Relaxed structures from a DFT study of Mg in place of Al paired with Hf in place of Al at the 180° domain wall on (10-10) in wurtzite AlN

They can include metastable forms and reference structures, such as a clean host or a free molecule. Learned potentials proposed many of the starting structures, and made any amorphous part.

The defect with the wall at one place (Al106HfMgN108), relaxed in r2SCAN+rVV10:
216
Lattice="9.9454 0 0 0 9.3111 0 -0.0006 1.5534 24.2525" pbc="T T T"
N 2.711 2.241 0.946
Al 4.63 2.241 0.948
N 2.711 8.449 0.946
Al 4.63 8.449 0.949
N 7.684 2.242 0.951
Al 9.603 2.241 0.952
N 2.71 5.345 0.95
Al 4.629 5.345 0.953
N 7.685 5.345 0.959
Al 9.604 5.345 0.962
N 7.684 8.448 0.951
Al 9.603 8.449 0.953
N 0.242 0.69 1.819
Al 2.128 0.69 1.802
N 5.214 0.69 1.815
Al 7.101 0.69 1.804
N 0.243 3.791 1.822
Al 2.128 3.792 1.804
N 5.214 3.792 1.817
Al 7.1 3.792 1.807
N 0.243 6.899 1.822
Al 2.128 6.898 1.804
N 5.214 6.898 1.818
Al 7.1 6.898 1.807
N 2.721 0.69 3.602
Al 4.616 0.69 3.606
N 7.693 0.691 3.603
Al 9.589 0.69 3.608
N 2.721 3.793 3.604
Al 4.616 3.793 3.607
N 7.694 3.792 3.605
Al 9.589 3.792 3.61
N 2.721 6.898 3.604
Al 4.616 6.898 3.607
N 7.693 6.898 3.606
Al 9.589 6.898 3.61
N 0.235 2.241 4.497
Al 2.13 2.241 4.486
N 5.207 2.241 4.495
Al 7.102 2.241 4.486
N 0.235 5.345 4.495
Al 2.13 5.345 4.484
N 5.207 5.345 4.493
Al 7.102 5.344 4.484
N 0.235 8.45 4.495
Al 2.13 8.45 4.484
N 5.207 8.45 4.493
Al 7.102 8.451 4.484
N 2.728 2.242 6.282
Al 4.614 2.242 6.289
N 7.701 2.242 6.281
Al 9.588 2.242 6.29
N 2.728 5.344 6.28
Al 4.614 5.344 6.286
N 7.701 5.344 6.278
Al 9.588 5.345 6.288
N 2.728 8.451 6.28
Al 4.614 8.451 6.286
N 7.701 8.451 6.278
Al 9.588 8.45 6.288
Al 2.145 0.69 7.143
Al 7.116 0.691 7.141
Al 2.145 3.793 7.143
Al 7.116 3.793 7.14
N 0.227 6.897 7.145
Al 2.147 6.897 7.138
N 5.195 6.897 7.143
Al 7.114 6.897 7.13
N 0.225 0.69 7.152
N 5.197 0.69 7.151
N 0.226 3.794 7.152
N 5.197 3.794 7.15
Al 0.327 0.69 9.025
N 2.245 0.691 9.023
Al 5.297 0.69 9.024
N 7.217 0.691 9.02
Al 0.327 3.794 9.024
N 2.245 3.794 9.023
Al 5.297 3.795 9.024
N 7.217 3.793 9.019
Al 0.329 6.898 9.016
N 2.245 6.898 9.017
Al 5.297 6.898 9.015
N 7.216 6.898 9.002
Al 2.828 2.242 9.881
N 4.717 2.242 9.894
Al 7.801 2.242 9.874
N 9.686 2.242 9.892
Al 2.827 5.348 9.877
N 4.713 5.349 9.887
N 9.689 5.35 9.884
Al 7.802 5.353 9.859
Al 2.827 8.447 9.878
N 4.713 8.446 9.887
Al 7.802 8.442 9.86
N 9.689 8.445 9.884
N 7.207 5.363 11.649
N 7.207 8.433 11.649
Al 0.343 2.242 11.682
N 2.235 2.242 11.68
Al 5.315 2.242 11.683
N 7.216 2.242 11.687
Al 0.347 5.358 11.673
N 2.239 5.352 11.677
Al 5.313 5.354 11.674
Al 0.347 8.438 11.673
N 2.239 8.444 11.677
Al 5.313 8.442 11.674
Al 7.81 3.828 12.521
Al 7.81 9.968 12.521
Al 2.822 3.797 12.564
N 4.716 3.799 12.559
N 9.704 3.809 12.557
Al 2.826 6.898 12.581
N 4.726 6.898 12.582
Al 7.796 6.898 12.566
N 9.695 6.898 12.578
Al 2.822 9.999 12.564
N 4.716 9.997 12.558
N 9.704 9.987 12.557
Al 0.374 3.813 14.348
Al 5.264 3.842 14.348
N 7.163 3.923 14.292
N 7.163 9.873 14.292
Al 0.374 9.983 14.348
Al 5.264 9.954 14.348
N 2.272 3.795 14.368
Al 0.343 6.898 14.375
N 2.234 6.898 14.371
Al 5.307 6.898 14.38
N 7.206 6.898 14.361
N 2.272 10.001 14.368
N 9.715 2.243 15.144
Al 2.868 2.243 15.281
N 4.828 2.242 15.261
Hf 7.714 2.242 15.283
N 9.702 5.343 15.271
Al 2.816 5.354 15.289
N 4.71 5.359 15.283
Al 7.809 5.394 15.282
Al 2.816 8.442 15.289
N 4.71 8.437 15.283
Al 7.809 8.402 15.281
N 9.702 8.453 15.271
Mg 0.375 2.243 17.112
N 2.413 2.243 17.065
Al 5.235 2.243 17.139
Al 0.33 5.346 17.096
N 2.233 5.349 17.072
N 7.2 5.349 17.062
Al 5.306 5.354 17.082
Al 0.33 8.45 17.096
N 2.233 8.447 17.072
Al 5.306 8.442 17.082
N 7.2 8.448 17.062
N 7.159 2.243 17.236
Al 2.833 3.801 17.98
N 4.731 3.825 17.999
Al 7.802 3.836 18.048
N 9.651 3.895 18.039
Al 2.816 6.898 17.977
N 4.717 6.898 17.978
Al 7.802 6.898 17.979
N 9.691 6.898 17.971
N 9.651 9.901 18.039
Al 2.833 9.995 17.98
N 4.731 9.971 17.999
Al 7.802 9.96 18.048
Al 0.325 3.81 19.78
N 2.23 3.798 19.771
Al 5.303 3.804 19.794
N 7.192 3.808 19.819
Al 0.326 6.898 19.774
N 2.228 6.898 19.767
Al 5.303 6.898 19.776
N 7.205 6.898 19.77
Al 0.325 9.986 19.78
N 2.23 9.999 19.771
Al 5.303 9.993 19.794
N 7.192 9.988 19.819
Al 2.815 2.243 20.657
N 4.712 2.243 20.669
Al 7.797 2.243 20.677
N 9.69 2.243 20.672
Al 2.817 5.349 20.663
N 4.712 5.355 20.677
Al 7.802 5.356 20.684
N 9.692 5.36 20.695
Al 2.817 8.448 20.663
N 4.712 8.442 20.677
Al 7.802 8.44 20.684
N 9.692 8.437 20.695
Al 0.336 2.243 22.465
N 2.223 2.243 22.455
Al 5.308 2.243 22.466
N 7.195 2.243 22.468
N 2.225 5.348 22.46
Al 0.339 5.351 22.478
Al 5.308 5.35 22.471
N 7.194 5.353 22.472
Al 0.339 8.446 22.478
N 2.225 8.449 22.46
Al 5.308 8.447 22.471
N 7.194 8.444 22.472
Al 2.808 3.794 23.319
N 4.727 3.795 23.327
Al 7.781 3.796 23.326
N 9.701 3.794 23.332
Al 2.809 6.899 23.324
N 4.726 6.898 23.335
Al 7.784 6.899 23.336
N 9.703 6.898 23.346
Al 2.808 10.003 23.319
N 4.727 10.002 23.327
Al 7.781 10.001 23.326
N 9.701 10.003 23.333

The defect with the wall at one place (Al106HfMgN108), relaxed in r2SCAN+rVV10:
216
Lattice="9.9454 0 0 0 9.3111 0 -0.0006 1.5534 24.2525" pbc="T T T"
N 2.727 2.241 0.927
Al 4.642 2.241 0.931
N 7.697 2.241 0.908
Al 9.617 2.241 0.917
N 2.725 5.346 0.933
Al 4.643 5.346 0.937
N 7.698 5.346 0.928
Al 9.619 5.344 0.93
N 2.725 8.448 0.933
Al 4.643 8.448 0.936
N 7.698 8.448 0.927
Al 9.619 8.45 0.93
N 0.257 0.695 1.786
Al 2.143 0.692 1.787
N 5.227 0.691 1.801
Al 7.112 0.697 1.767
N 0.257 3.787 1.786
Al 2.143 3.791 1.787
N 5.226 3.792 1.801
Al 7.112 3.786 1.767
N 0.253 6.897 1.797
Al 2.141 6.897 1.791
N 5.229 6.897 1.808
Al 7.116 6.897 1.784
N 2.736 0.695 3.587
Al 4.626 0.696 3.591
N 7.706 0.708 3.555
Al 9.601 0.702 3.572
N 2.736 3.788 3.587
Al 4.626 3.786 3.591
N 7.706 3.775 3.555
Al 9.601 3.78 3.572
N 2.735 6.897 3.591
Al 4.626 6.897 3.597
N 7.702 6.897 3.596
Al 9.606 6.897 3.589
N 0.253 5.327 4.442
Al 7.114 5.311 4.431
N 0.253 8.466 4.442
Al 7.114 8.483 4.43
N 0.243 2.241 4.484
Al 2.144 2.241 4.488
N 5.222 2.241 4.491
Al 7.121 2.241 4.475
Al 2.143 5.34 4.472
N 5.217 5.341 4.491
Al 2.143 8.454 4.472
N 5.217 8.453 4.491
N 7.75 5.211 6.201
Al 9.66 5.303 6.239
Al 9.66 8.492 6.239
N 7.75 8.583 6.2
N 2.735 2.241 6.279
Al 4.625 2.241 6.284
N 7.708 2.241 6.269
Al 9.608 2.241 6.286
N 2.704 5.338 6.276
Al 4.585 5.32 6.274
N 2.704 8.457 6.276
Al 4.585 8.474 6.274
N 0.194 6.897 7.049
N 0.252 0.703 7.188
Al 2.143 0.7 7.197
N 5.217 0.688 7.183
Al 7.113 0.738 7.189
Al 7.113 3.745 7.189
N 0.253 3.78 7.188
Al 2.143 3.783 7.197
N 5.217 3.795 7.183
Al 2.095 6.897 7.174
N 5.139 6.897 7.179
Hf 7.197 6.897 7.183
N 2.744 0.7 8.975
Al 4.627 0.696 8.991
N 7.694 0.685 8.977
Al 9.61 0.692 9.001
N 2.744 3.783 8.975
Al 4.627 3.787 8.991
N 7.694 3.796 8.977
Al 9.61 3.791 9.001
N 2.684 6.897 8.98
Al 4.587 6.897 9.019
Mg 9.686 6.897 9.04
N 7.622 6.897 9.115
N 0.237 2.241 9.882
Al 2.131 2.241 9.881
N 5.226 2.241 9.884
Al 7.121 2.241 9.891
Al 2.133 5.319 9.902
N 5.197 5.337 9.892
Al 7.099 5.318 9.941
Al 2.132 8.475 9.902
N 5.197 8.457 9.892
Al 7.099 8.476 9.94
N 0.286 5.222 9.962
N 0.286 8.572 9.962
N 2.729 2.242 11.673
Al 4.628 2.242 11.681
N 7.708 2.241 11.68
Al 9.614 2.242 11.685
N 2.742 5.344 11.693
Al 4.628 5.342 11.696
N 7.703 5.331 11.711
Al 9.613 5.324 11.695
N 2.742 8.451 11.693
Al 4.628 8.453 11.695
N 7.703 8.463 11.711
Al 9.613 8.47 11.695
N 0.246 3.779 12.608
Al 2.136 3.792 12.575
N 5.22 3.787 12.58
Al 7.115 3.783 12.588
N 0.242 6.897 12.58
Al 2.137 6.897 12.569
N 5.225 6.897 12.577
Al 7.12 6.897 12.58
N 0.246 10.015 12.608
Al 2.136 10.003 12.574
N 5.22 10.007 12.58
Al 7.115 10.011 12.588
N 2.741 3.791 14.369
Al 4.626 3.792 14.377
N 7.711 3.789 14.379
Al 9.6 3.788 14.389
N 2.74 6.897 14.366
Al 4.627 6.897 14.373
N 7.714 6.897 14.373
Al 9.601 6.897 14.375
N 2.741 10.004 14.368
Al 4.626 10.003 14.377
N 7.712 10.006 14.379
Al 9.6 10.007 14.389
Al 2.154 2.242 15.234
N 5.208 2.242 15.242
Al 7.126 2.242 15.242
N 0.236 5.346 15.242
Al 2.155 5.345 15.229
N 5.209 5.345 15.236
Al 7.129 5.346 15.233
N 0.236 8.449 15.241
Al 2.155 8.45 15.228
N 5.209 8.45 15.236
Al 7.129 8.449 15.232
N 0.236 2.242 15.256
Al 0.338 2.242 17.122
N 2.257 2.242 17.114
Al 5.305 2.242 17.116
N 7.224 2.242 17.117
Al 0.336 5.346 17.113
N 2.255 5.346 17.109
Al 5.306 5.346 17.111
N 7.226 5.346 17.11
Al 0.336 8.449 17.113
N 2.255 8.45 17.108
Al 5.307 8.45 17.111
N 7.226 8.45 17.11
Al 2.838 3.795 17.967
N 4.724 3.795 17.98
Al 7.81 3.795 17.967
N 9.697 3.795 17.982
Al 2.837 6.898 17.964
N 4.724 6.898 17.978
Al 7.81 6.898 17.964
N 9.697 6.898 17.979
Al 2.838 10 17.966
N 4.724 10 17.98
Al 7.81 10 17.967
N 9.696 10 17.982
Al 0.351 3.795 19.77
N 2.246 3.795 19.767
Al 5.323 3.795 19.77
N 7.218 3.795 19.766
Al 0.351 6.899 19.768
N 2.246 6.899 19.764
Al 5.323 6.898 19.768
N 7.218 6.899 19.763
Al 0.351 10 19.77
N 2.246 10.001 19.766
Al 5.323 10.001 19.77
N 7.218 10 19.765
Al 2.837 2.242 20.647
Al 7.81 2.241 20.644
Al 2.837 5.347 20.647
Al 7.81 5.348 20.644
Al 2.837 8.449 20.648
Al 7.81 8.449 20.646
N 4.732 2.242 20.656
N 9.705 2.241 20.654
N 4.732 5.347 20.657
N 9.705 5.348 20.655
N 4.732 8.449 20.658
N 9.705 8.449 20.657
Al 0.354 2.241 22.447
N 2.24 2.241 22.443
N 7.211 2.24 22.438
Al 0.354 5.348 22.447
N 2.24 5.348 22.443
N 7.211 5.349 22.438
N 2.24 8.45 22.444
N 7.211 8.45 22.441
Al 5.325 2.242 22.45
Al 5.325 5.348 22.45
Al 0.353 8.45 22.45
Al 5.325 8.45 22.452
Al 2.824 3.795 23.302
N 4.743 3.795 23.311
Al 7.798 3.795 23.289
N 9.716 3.795 23.299
Al 2.824 6.899 23.306
N 4.743 6.899 23.316
Al 7.797 6.899 23.301
N 9.715 6.898 23.31
Al 2.824 10.002 23.306
N 4.743 10.002 23.315
Al 7.797 10.001 23.3
N 9.715 10.002 23.309

The defect with the wall at one place (Al106HfMgN108), relaxed in r2SCAN+rVV10:
216
Lattice="9.9454 0 0 0 9.3111 0 -0.0006 1.5534 24.2525" pbc="T T T"
N 2.713 2.241 0.931
Al 4.631 2.241 0.932
N 7.686 2.24 0.931
Al 9.605 2.241 0.936
N 2.713 5.347 0.931
Al 4.631 5.347 0.932
N 7.686 5.348 0.931
Al 9.605 5.347 0.936
N 2.713 8.449 0.933
Al 4.632 8.449 0.935
N 7.686 8.449 0.934
Al 9.605 8.449 0.938
N 0.243 0.69 1.805
Al 2.129 0.691 1.788
N 5.216 0.691 1.801
Al 7.102 0.69 1.788
N 0.244 3.794 1.798
Al 2.129 3.794 1.784
N 5.216 3.794 1.795
Al 7.102 3.794 1.779
N 0.243 6.898 1.805
Al 2.129 6.897 1.788
N 5.216 6.897 1.801
Al 7.102 6.898 1.788
N 2.72 0.69 3.588
Al 4.616 0.691 3.59
N 7.694 0.691 3.589
Al 9.59 0.691 3.596
N 2.721 3.794 3.582
Al 4.615 3.794 3.583
N 7.696 3.794 3.573
Al 9.591 3.794 3.588
N 2.72 6.898 3.589
Al 4.616 6.897 3.59
N 7.694 6.898 3.589
Al 9.59 6.897 3.596
N 0.235 2.245 4.478
Al 2.128 2.245 4.468
N 5.208 2.246 4.474
Al 7.104 2.25 4.457
N 0.235 5.343 4.479
Al 2.128 5.343 4.468
N 5.208 5.342 4.474
Al 7.104 5.338 4.457
N 0.227 8.45 4.489
Al 2.123 8.45 4.468
N 5.213 8.45 4.474
Al 7.108 8.45 4.469
N 7.703 2.254 6.246
N 7.703 5.334 6.246
Al 9.594 2.246 6.276
N 2.728 2.253 6.261
Al 4.607 2.257 6.264
N 2.728 5.336 6.261
Al 4.607 5.331 6.264
Al 9.594 5.343 6.276
N 2.725 8.45 6.257
Al 4.602 8.45 6.257
N 7.697 8.45 6.285
Al 9.599 8.45 6.296
N 0.248 0.703 7.134
Al 2.165 0.695 7.124
N 5.172 0.694 7.117
Al 7.083 0.72 7.082
Al 2.14 3.794 7.141
N 5.203 3.794 7.148
Al 7.123 3.794 7.136
N 0.248 6.886 7.134
Al 2.165 6.894 7.124
N 5.171 6.894 7.117
Al 7.083 6.868 7.082
N 0.22 3.794 7.151
N 7.164 0.824 8.947
N 7.164 6.765 8.947
Al 0.378 0.712 9.008
N 2.299 0.693 9.006
Al 5.238 0.737 8.992
Al 0.331 3.795 9.034
N 2.243 3.795 9.018
Al 5.299 3.795 9.031
N 7.219 3.794 9.014
Al 0.378 6.877 9.008
N 2.299 6.897 9.006
Al 5.238 6.852 8.992
N 9.722 8.45 9.768
N 9.699 2.238 9.902
Al 2.822 2.253 9.906
N 4.705 2.257 9.909
Al 7.813 2.29 9.904
Al 2.822 5.336 9.906
N 4.705 5.331 9.909
Al 7.813 5.299 9.903
N 9.698 5.351 9.901
Al 2.875 8.45 9.898
N 4.816 8.45 9.883
Hf 7.723 8.45 9.893
Al 0.335 2.243 11.728
N 2.236 2.245 11.695
N 7.203 2.246 11.688
Al 5.311 2.25 11.71
Al 0.335 5.346 11.728
N 2.236 5.344 11.695
Al 5.311 5.339 11.71
N 7.203 5.344 11.688
Mg 0.378 8.45 11.741
N 2.415 8.45 11.687
Al 5.24 8.45 11.762
N 7.163 8.45 11.851
Al 2.817 3.795 12.6
N 4.718 3.795 12.601
Al 7.802 3.795 12.604
N 9.693 3.795 12.597
Al 2.834 6.892 12.602
N 4.734 6.868 12.621
Al 2.834 10.008 12.602
N 4.734 10.032 12.621
N 9.652 6.798 12.664
Al 7.802 6.858 12.669
Al 7.802 10.043 12.669
N 9.652 10.102 12.664
Al 0.329 3.795 14.398
N 2.229 3.795 14.39
Al 5.305 3.795 14.398
N 7.206 3.795 14.395
Al 0.327 6.883 14.404
N 2.232 6.895 14.394
Al 5.305 6.89 14.415
N 7.193 6.886 14.441
Al 0.328 10.018 14.403
N 2.232 10.006 14.394
Al 5.305 10.011 14.415
N 7.193 10.015 14.441
Al 2.815 2.245 15.291
N 4.712 2.251 15.3
Al 7.799 2.252 15.312
N 9.692 2.256 15.318
Al 2.815 5.345 15.291
N 4.712 5.339 15.3
Al 7.799 5.338 15.312
N 9.692 5.334 15.318
Al 2.813 8.45 15.286
N 4.712 8.45 15.292
Al 7.795 8.45 15.305
N 9.691 8.45 15.296
Al 0.336 2.248 17.095
N 2.233 2.245 17.087
Al 5.305 2.246 17.087
N 7.201 2.249 17.098
Al 0.336 5.342 17.095
N 2.233 5.345 17.087
Al 5.305 5.344 17.087
N 7.201 5.341 17.098
Al 0.333 8.45 17.082
N 2.231 8.45 17.082
Al 5.305 8.45 17.082
N 7.202 8.451 17.095
Al 2.822 3.795 17.978
N 4.717 3.795 17.984
Al 7.796 3.795 17.989
N 9.691 3.795 17.994
Al 2.821 6.899 17.973
N 4.717 6.899 17.977
Al 7.794 6.898 17.979
N 9.691 6.899 17.982
Al 2.821 10.002 17.973
N 4.717 10.002 17.977
Al 7.794 10.004 17.979
N 9.691 10.002 17.982
Al 0.335 3.795 19.776
N 2.233 3.795 19.771
Al 5.307 3.795 19.77
N 7.204 3.795 19.778
Al 0.334 6.899 19.768
N 2.232 6.899 19.767
Al 5.307 6.899 19.766
N 7.205 6.899 19.772
Al 0.334 10.002 19.768
N 2.232 10.002 19.767
Al 5.307 10.002 19.766
N 7.204 10.003 19.771
Al 2.825 2.242 20.652
N 4.719 2.242 20.66
Al 7.798 2.242 20.656
N 9.692 2.241 20.664
Al 2.825 5.348 20.652
N 4.719 5.348 20.66
Al 7.798 5.348 20.656
N 9.692 5.349 20.664
Al 2.825 8.451 20.65
N 4.719 8.451 20.659
Al 7.798 8.451 20.653
N 9.692 8.451 20.662
N 2.226 2.243 22.446
N 7.199 2.242 22.449
N 2.227 5.348 22.446
N 7.199 5.348 22.449
N 2.226 8.451 22.445
N 7.199 8.452 22.447
Al 0.34 2.242 22.455
Al 5.312 2.243 22.453
Al 0.34 5.348 22.456
Al 5.312 5.348 22.453
Al 0.34 8.451 22.454
Al 5.312 8.451 22.451
Al 2.811 3.795 23.305
N 4.73 3.795 23.313
Al 7.785 3.795 23.306
N 9.704 3.795 23.316
Al 2.811 6.9 23.305
N 4.73 6.9 23.313
Al 7.785 6.901 23.307
N 9.704 6.9 23.316
Al 2.811 10.002 23.307
N 4.73 10.002 23.315
Al 7.784 10.002 23.308
N 9.703 10.002 23.318

The defect with the wall at one place (Al106HfMgN108), relaxed in r2SCAN+rVV10:
216
Lattice="9.9454 0 0 0 9.3111 0 -0.0006 1.5534 24.2525" pbc="T T T"
N 2.717 2.24 0.933
Al 4.634 2.24 0.935
N 7.689 2.239 0.929
Al 9.608 2.24 0.931
N 2.717 5.347 0.933
Al 4.634 5.347 0.935
N 7.689 5.348 0.929
Al 9.608 5.347 0.931
N 2.716 8.449 0.934
Al 4.635 8.449 0.936
N 7.689 8.449 0.933
Al 9.608 8.449 0.934
N 0.247 0.69 1.799
Al 2.134 0.69 1.79
N 5.219 0.689 1.804
Al 7.106 0.689 1.787
N 0.249 3.793 1.791
Al 2.135 3.794 1.786
N 5.219 3.793 1.8
Al 7.105 3.794 1.777
N 0.247 6.897 1.8
Al 2.134 6.897 1.79
N 5.219 6.898 1.805
Al 7.106 6.898 1.788
N 2.727 0.69 3.59
Al 4.62 0.689 3.594
N 7.699 0.689 3.587
Al 9.595 0.691 3.587
N 2.728 3.794 3.585
Al 4.619 3.794 3.589
N 7.7 3.794 3.568
Al 9.594 3.794 3.575
N 2.727 6.898 3.59
Al 4.62 6.898 3.594
N 7.699 6.898 3.587
Al 9.595 6.896 3.587
N 0.243 2.248 4.465
Al 2.141 2.244 4.475
N 5.212 2.243 4.482
Al 7.109 2.25 4.456
N 0.243 5.34 4.466
Al 2.141 5.343 4.475
N 5.212 5.345 4.482
Al 7.108 5.338 4.456
N 0.238 8.449 4.475
Al 2.138 8.449 4.476
N 5.217 8.449 4.487
Al 7.114 8.449 4.474
N 7.7 2.259 6.239
Al 9.599 2.255 6.249
N 7.7 5.329 6.239
Al 9.599 5.333 6.249
N 2.73 2.248 6.27
Al 4.623 2.248 6.274
N 2.73 5.339 6.27
Al 4.623 5.339 6.274
N 2.732 8.449 6.269
Al 4.625 8.449 6.276
N 7.699 8.449 6.283
Al 9.605 8.449 6.267
N 0.256 0.707 7.122
Al 7.099 0.724 7.113
N 0.256 6.881 7.122
Al 7.099 6.864 7.113
Al 2.146 0.693 7.152
N 5.208 0.692 7.176
N 0.234 3.794 7.167
Al 2.132 3.794 7.167
N 5.217 3.794 7.175
Al 7.112 3.794 7.156
Al 2.146 6.894 7.152
N 5.208 6.895 7.176
N 7.746 0.843 8.876
Al 9.649 0.755 8.909
N 7.746 6.745 8.876
Al 9.649 6.833 8.909
N 2.712 0.681 8.959
Al 4.604 0.693 8.977
N 2.732 3.794 8.958
Al 4.609 3.794 8.97
N 7.707 3.794 8.953
Al 9.599 3.794 8.976
N 2.712 6.907 8.959
Al 4.604 6.895 8.977
N 0.092 8.45 9.731
Al 2.157 2.246 9.848
N 5.186 2.242 9.844
N 0.247 2.255 9.843
Al 7.101 2.294 9.845
N 0.247 5.332 9.843
Al 2.158 5.342 9.848
N 5.186 5.346 9.844
Al 7.101 5.294 9.845
Al 2.074 8.45 9.841
N 5.25 8.45 9.853
Hf 7.35 8.45 9.888
Al 0.327 2.247 11.744
N 2.254 2.246 11.717
Al 5.277 2.245 11.737
N 7.192 2.244 11.717
Al 0.327 5.341 11.744
N 2.254 5.342 11.717
Al 5.277 5.343 11.737
N 7.192 5.345 11.717
N 2.344 8.45 11.666
Mg 0.257 8.45 11.78
Al 5.238 8.45 11.774
N 7.208 8.45 11.902
Al 2.818 3.794 12.597
N 4.706 3.794 12.606
Al 7.801 3.794 12.594
N 9.683 3.794 12.595
Al 2.811 6.907 12.58
N 4.711 6.884 12.618
Al 2.811 9.992 12.58
N 4.711 10.016 12.618
N 9.639 0.813 12.683
Al 7.801 6.84 12.685
N 9.639 6.775 12.683
Al 7.801 10.06 12.685
Al 0.323 3.795 14.401
N 2.221 3.795 14.389
Al 5.305 3.794 14.403
N 7.204 3.795 14.393
Al 0.328 6.879 14.414
N 2.229 6.898 14.389
Al 5.294 6.892 14.419
Al 0.328 10.021 14.414
N 2.229 10.002 14.389
Al 5.294 10.008 14.419
N 7.18 6.882 14.451
N 7.18 10.018 14.451
Al 2.808 2.244 15.286
N 4.706 2.251 15.298
Al 7.793 2.254 15.316
N 9.687 2.257 15.323
Al 2.808 5.345 15.286
N 4.706 5.338 15.298
Al 7.793 5.335 15.316
N 9.687 5.331 15.323
Al 2.806 8.45 15.284
N 4.705 8.45 15.295
Al 7.786 8.45 15.306
N 9.684 8.45 15.296
Al 0.333 2.248 17.098
N 2.229 2.244 17.085
Al 5.3 2.246 17.087
N 7.196 2.25 17.101
Al 0.333 5.341 17.098
N 2.229 5.346 17.085
Al 5.3 5.343 17.087
N 7.196 5.34 17.101
Al 0.328 8.45 17.083
N 2.225 8.45 17.082
Al 5.301 8.45 17.085
N 7.198 8.45 17.097
Al 2.818 3.795 17.976
N 4.713 3.795 17.984
Al 7.792 3.795 17.991
N 9.688 3.795 17.997
Al 2.817 6.899 17.972
N 4.713 6.898 17.978
Al 7.79 6.897 17.98
N 9.687 6.898 17.982
Al 2.817 10.001 17.972
N 4.713 10.002 17.977
Al 7.79 10.004 17.98
N 9.687 10.002 17.982
Al 0.334 3.795 19.777
N 2.232 3.795 19.77
Al 5.304 3.795 19.77
N 7.201 3.795 19.78
Al 0.332 6.899 19.768
N 2.231 6.899 19.767
Al 5.305 6.898 19.766
N 7.202 6.898 19.773
Al 0.333 10.001 19.768
N 2.231 10.002 19.767
Al 5.305 10.002 19.766
N 7.202 10.003 19.772
Al 2.824 2.242 20.652
N 4.718 2.242 20.661
Al 7.797 2.241 20.656
N 9.691 2.241 20.664
Al 2.824 5.347 20.652
N 4.718 5.348 20.661
Al 7.797 5.348 20.656
N 9.691 5.348 20.664
Al 2.824 8.45 20.65
N 4.718 8.45 20.659
Al 7.797 8.451 20.653
N 9.691 8.451 20.661
N 2.228 2.242 22.447
N 7.199 2.242 22.448
N 2.228 5.347 22.447
N 7.199 5.347 22.449
N 2.227 8.451 22.445
N 7.199 8.451 22.446
Al 0.341 2.242 22.454
Al 5.313 2.242 22.453
Al 0.341 5.348 22.454
Al 5.312 5.347 22.453
Al 0.341 8.451 22.452
Al 5.312 8.451 22.452
Al 2.813 3.795 23.307
N 4.732 3.795 23.315
Al 7.785 3.794 23.305
N 9.704 3.794 23.312
Al 2.813 6.899 23.307
N 4.732 6.899 23.315
Al 7.785 6.9 23.305
N 9.704 6.9 23.313
Al 2.813 10.002 23.308
N 4.731 10.002 23.316
Al 7.785 10.002 23.307
N 9.704 10.002 23.315
